Relaxed structures: Pnma InSbS3(001) on Pmn21 AgCu2PS4(010)

4 cells of InSbS3(001) on 3 of AgCu2PS4(010), with [010] along [100]; the film is strained by −0.9% and −1.0% in the plane and +1.0% along its normal. The learned potential PET-MAD placed the film on the substrate, for up to three pairs of terminations. DFT then relaxed up to 6 Å on each side of the interface, with the rest of the substrate held and the rest of the film rigid, and the same atoms of each slab alone.

The interface (18 Ag, 36 Cu, 24 In, 18 P, 144 S and 24 Sb atoms), relaxed in r2SCAN+rVV10:
264
Lattice="0 7.5813 0 -18.444 0 0 0 0 51.2" pbc="T T F"
S -13.11 2.127 6.536
S -6.962 2.127 6.536
S -0.814 2.127 6.536
S -13.109 5.477 6.548
S -6.961 5.477 6.548
S -0.813 5.477 6.548
S -16.429 3.796 7.043
S -10.281 3.796 7.043
S -4.133 3.796 7.043
Cu -15.18 1.991 7.334
Cu -9.032 1.991 7.334
Cu -2.884 1.991 7.334
Cu -15.182 5.6 7.339
Cu -9.034 5.6 7.339
Cu -2.886 5.6 7.339
P -12.348 3.799 7.443
P -6.2 3.799 7.443
P -0.052 3.799 7.443
Ag -12.361 0.015 7.776
Ag -6.213 0.015 7.776
Ag -0.065 0.015 7.776
S -15.98 0.005 7.959
S -9.833 0.005 7.959
S -3.685 0.005 7.959
Ag -15.37 3.795 9.512
S -12.825 3.792 9.504
Ag -9.222 3.795 9.512
S -6.677 3.792 9.504
Ag -3.074 3.795 9.512
S -0.529 3.792 9.504
P -15.393 0.003 9.954
P -9.245 0.003 9.954
P -3.097 0.003 9.954
S -13.332 -0.001 10.148
S -7.184 -0.001 10.148
S -1.036 -0.001 10.148
Cu -18.431 1.934 10.676
Cu -12.283 1.934 10.676
Cu -6.135 1.934 10.676
Cu -18.437 5.644 10.682
Cu -12.289 5.644 10.682
Cu -6.141 5.644 10.682
S -16.165 1.702 10.85
S -10.017 1.702 10.85
S -3.869 1.702 10.85
S -16.169 5.887 10.85
S -10.021 5.887 10.85
S -3.873 5.887 10.85
S -13.082 2.115 12.843
S -6.934 2.115 12.843
S -0.786 2.115 12.843
S -13.082 5.466 12.843
S -6.934 5.466 12.843
S -0.786 5.466 12.843
Cu -15.339 1.875 12.986
Cu -9.191 1.875 12.986
Cu -3.043 1.875 12.986
Cu -15.339 5.706 12.986
Cu -9.191 5.706 12.986
Cu -3.043 5.706 12.986
S -16.41 3.791 13.58
S -10.262 3.791 13.58
S -4.114 3.791 13.58
P -12.32 3.791 13.788
P -6.172 3.791 13.788
P -0.024 3.791 13.788
Ag -18.431 0 14.033
Ag -12.283 0 14.033
Ag -6.136 0 14.033
S -15.933 0 14.134
S -9.785 0 14.134
S -3.637 0 14.134
S -12.859 3.791 15.789
S -6.711 3.791 15.789
S -0.563 3.791 15.789
Ag -15.357 3.791 15.89
Ag -9.209 3.791 15.89
Ag -3.062 3.791 15.89
P -15.394 0 16.136
P -9.246 0 16.136
P -3.098 0 16.136
S -13.336 0 16.343
S -7.188 0 16.343
S -1.04 0 16.343
Cu -18.413 1.916 16.937
Cu -12.265 1.916 16.937
Cu -6.117 1.916 16.937
Cu -18.413 5.666 16.937
Cu -12.265 5.666 16.937
Cu -6.117 5.666 16.937
S -16.156 1.676 17.081
S -10.008 1.676 17.081
S -3.86 1.676 17.081
S -16.156 5.906 17.081
S -10.008 5.906 17.081
S -3.86 5.906 17.081
S -13.076 2.073 19.08
S -6.912 2.087 19.092
S -0.784 2.082 19.084
S -13.079 5.477 19.08
S -6.914 5.48 19.091
S -0.78 5.495 19.087
Cu -15.342 1.862 19.232
Cu -9.173 1.867 19.22
Cu -3.049 1.861 19.234
Cu -15.342 5.704 19.228
Cu -9.174 5.693 19.215
Cu -3.045 5.708 19.232
S -16.414 3.785 19.772
S -10.254 3.781 19.779
S -4.088 3.786 19.834
P -12.312 3.775 19.982
P -6.149 3.784 20.008
P -0.027 3.787 19.988
S -9.764 7.568 20.33
Ag -18.439 0.003 20.423
S -15.887 7.571 20.377
Ag -12.325 7.562 20.408
Ag -6.113 7.572 20.391
S -3.586 7.575 20.411
S -12.909 3.765 21.973
S -6.717 3.781 22.015
S -0.607 3.786 21.983
Ag -15.414 3.716 22.127
Ag -9.202 3.728 22.116
Ag -3.124 3.805 22.23
P -15.435 7.542 22.431
P -9.285 7.549 22.361
P -3.133 0.003 22.467
Cu -18.251 1.805 22.639
Cu -12.164 1.76 22.58
Cu -18.265 5.782 22.622
Cu -12.155 5.765 22.582
Cu -5.95 1.787 22.672
Cu -5.936 5.765 22.68
S -7.201 7.564 22.729
S -1.055 0.004 22.851
S -13.367 7.549 22.869
S -10.044 5.846 23.228
S -16.15 1.646 23.344
S -10.061 1.648 23.258
S -16.146 5.834 23.295
S -3.857 1.677 23.404
S -3.854 5.919 23.425
S -17.758 3.667 25.618
S -8.433 3.669 25.698
S -17.727 7.454 25.745
S -8.422 7.456 25.817
Sb -9.915 1.77 26.647
Sb -0.76 1.759 26.624
Sb -0.761 5.565 26.629
Sb -9.917 5.565 26.652
S -14.551 1.769 26.801
S -14.553 5.552 26.799
S -5.35 1.765 26.857
S -5.351 5.554 26.857
In -16.029 3.66 27.664
In -16.008 7.452 27.691
In -6.807 3.66 27.755
In -6.791 7.452 27.799
S -11.554 3.663 28.322
S -2.337 3.661 28.326
S -11.549 7.453 28.32
S -2.326 7.453 28.329
S -17.817 1.799 28.65
S -8.59 1.794 28.727
S -17.816 5.526 28.653
S -8.591 5.534 28.73
In -13.388 1.772 29.081
In -4.157 1.772 29.098
In -13.387 5.55 29.078
In -4.156 5.548 29.098
S -14.833 3.662 29.988
S -5.58 3.661 30.043
S -5.567 7.45 30.05
S -14.826 7.451 29.987
Sb -10.319 3.661 30.51
Sb -1.091 3.661 30.505
Sb -10.344 7.451 30.532
Sb -1.119 7.452 30.54
S -11.883 1.766 31.266
S -2.661 1.766 31.266
S -11.883 5.557 31.266
S -2.661 5.557 31.266
S -16.49 1.765 32.429
S -7.268 1.765 32.429
S -16.49 5.555 32.429
S -7.268 5.555 32.429
Sb -14.958 3.666 33.211
Sb -5.736 3.666 33.211
Sb -14.958 7.457 33.211
Sb -5.736 7.457 33.211
S -10.169 3.652 33.64
S -0.948 3.652 33.64
S -10.169 7.443 33.64
S -0.948 7.443 33.64
In -17.964 1.757 34.606
In -8.742 1.757 34.606
In -17.964 5.548 34.606
In -8.742 5.548 34.606
S -13.293 1.781 35.009
S -4.071 1.781 35.009
S -13.293 5.572 35.009
S -4.071 5.572 35.009
S -16.195 3.66 35.415
S -6.973 3.66 35.415
S -16.195 7.451 35.415
S -6.973 7.451 35.415
In -11.522 3.681 35.817
In -2.3 3.681 35.817
In -11.522 7.471 35.817
In -2.3 7.471 35.817
S -10.097 1.789 36.782
S -0.875 1.789 36.782
S -10.097 5.579 36.782
S -0.875 5.579 36.782
Sb -14.529 1.78 37.21
Sb -5.307 1.78 37.21
Sb -14.529 5.571 37.21
Sb -5.307 5.571 37.21
S -12.995 3.677 37.995
S -3.773 3.677 37.995
S -12.995 7.468 37.995
S -3.773 7.468 37.995
S -17.609 3.675 39.166
S -8.387 3.675 39.166
S -17.609 7.466 39.166
S -8.387 7.466 39.166
Sb -9.939 1.78 39.91
Sb -0.717 1.78 39.91
Sb -9.939 5.571 39.91
Sb -0.717 5.571 39.91
S -14.667 1.784 40.389
S -5.445 1.784 40.389
S -14.667 5.575 40.389
S -5.445 5.575 40.389
In -16.09 3.68 41.323
In -6.868 3.68 41.323
In -16.09 7.471 41.323
In -6.868 7.471 41.323
S -11.664 3.679 41.73
S -2.442 3.679 41.73
S -11.664 7.469 41.73
S -2.442 7.469 41.73
S -17.93 1.78 42.09
S -8.708 1.78 42.09
S -17.93 5.571 42.09
S -8.708 5.571 42.09
In -13.456 1.787 42.694
In -4.234 1.787 42.694
In -13.456 5.577 42.694
In -4.234 5.577 42.694
S -14.91 3.681 43.574
S -5.688 3.681 43.574
S -14.91 7.472 43.574
S -5.688 7.472 43.574
Sb -10.309 3.686 43.78
Sb -1.087 3.686 43.78
Sb -10.309 7.477 43.78
Sb -1.087 7.477 43.78
S -11.777 1.788 44.726
S -2.555 1.788 44.726
S -11.777 5.578 44.726
S -2.555 5.578 44.726

The strained slab of Pnma InSbS3(001) alone (24 In, 72 S and 24 Sb atoms), relaxed in r2SCAN+rVV10:
120
Lattice="0 7.5813 0 -18.444 0 0 0 0 33.6" pbc="T T F"
S -17.685 3.652 7.246
S -8.463 3.652 7.246
S -17.685 7.442 7.246
S -8.463 7.442 7.246
Sb -9.915 1.757 8.204
Sb -0.694 1.757 8.204
Sb -9.916 5.548 8.204
Sb -0.694 5.548 8.204
S -14.55 1.757 8.418
S -5.328 1.757 8.418
S -14.55 5.548 8.418
S -5.328 5.548 8.418
In -16.01 3.653 9.294
In -6.788 3.653 9.294
In -16.01 7.443 9.294
In -6.788 7.443 9.294
S -11.542 3.652 9.916
S -2.32 3.652 9.916
S -11.542 7.443 9.916
S -2.32 7.443 9.916
S -17.79 1.757 10.249
S -8.567 1.757 10.25
S -17.79 5.548 10.249
S -8.568 5.548 10.249
In -13.376 1.757 10.677
In -4.154 1.757 10.677
In -13.376 5.547 10.677
In -4.154 5.547 10.677
S -14.805 3.652 11.604
S -5.583 3.652 11.604
S -14.805 7.443 11.604
S -5.583 7.443 11.604
Sb -10.322 3.654 12.109
Sb -1.1 3.654 12.109
Sb -10.322 7.445 12.109
Sb -1.1 7.445 12.109
S -11.866 1.759 12.851
S -2.644 1.759 12.851
S -11.866 5.549 12.851
S -2.644 5.549 12.851
S -16.472 1.757 14.014
S -7.25 1.757 14.014
S -16.472 5.548 14.014
S -7.25 5.548 14.014
Sb -14.941 3.659 14.795
Sb -5.719 3.659 14.795
Sb -14.941 7.449 14.795
Sb -5.719 7.449 14.795
S -10.152 3.644 15.225
S -0.93 3.644 15.225
S -10.152 7.435 15.225
S -0.93 7.435 15.225
In -17.947 1.75 16.191
In -8.725 1.75 16.191
In -17.947 5.54 16.191
In -8.725 5.54 16.191
S -13.276 1.774 16.594
S -4.054 1.774 16.594
S -13.276 5.564 16.594
S -4.054 5.564 16.594
S -16.177 3.653 17
S -6.955 3.653 17
S -16.177 7.443 17
S -6.955 7.443 17
In -11.505 3.673 17.402
In -2.283 3.673 17.402
In -11.505 7.464 17.402
In -2.283 7.464 17.402
S -10.079 1.781 18.367
S -0.858 1.781 18.367
S -10.079 5.572 18.367
S -0.858 5.572 18.367
Sb -14.511 1.773 18.794
Sb -5.29 1.773 18.794
Sb -14.511 5.564 18.794
Sb -5.29 5.564 18.794
S -12.978 3.67 19.579
S -3.756 3.67 19.579
S -12.978 7.46 19.579
S -3.756 7.46 19.579
S -17.592 3.668 20.75
S -8.37 3.668 20.75
S -17.592 7.458 20.75
S -8.37 7.458 20.75
Sb -9.922 1.773 21.494
Sb -0.7 1.773 21.494
Sb -9.922 5.563 21.494
Sb -0.7 5.563 21.494
S -14.65 1.777 21.974
S -5.428 1.777 21.974
S -14.65 5.567 21.974
S -5.428 5.567 21.974
In -16.073 3.673 22.907
In -6.851 3.673 22.907
In -16.073 7.463 22.907
In -6.851 7.463 22.907
S -11.647 3.671 23.314
S -2.425 3.671 23.314
S -11.647 7.462 23.314
S -2.425 7.462 23.314
S -17.913 1.772 23.674
S -8.691 1.772 23.674
S -17.913 5.563 23.674
S -8.691 5.563 23.674
In -13.439 1.779 24.278
In -4.217 1.779 24.278
In -13.439 5.57 24.278
In -4.217 5.57 24.278
S -14.893 3.674 25.158
S -5.671 3.674 25.158
S -14.893 7.465 25.158
S -5.671 7.465 25.158
Sb -10.292 3.679 25.364
Sb -1.07 3.679 25.364
Sb -10.292 7.469 25.364
Sb -1.07 7.469 25.364
S -11.76 1.78 26.311
S -2.538 1.78 26.311
S -11.76 5.571 26.311
S -2.538 5.571 26.311
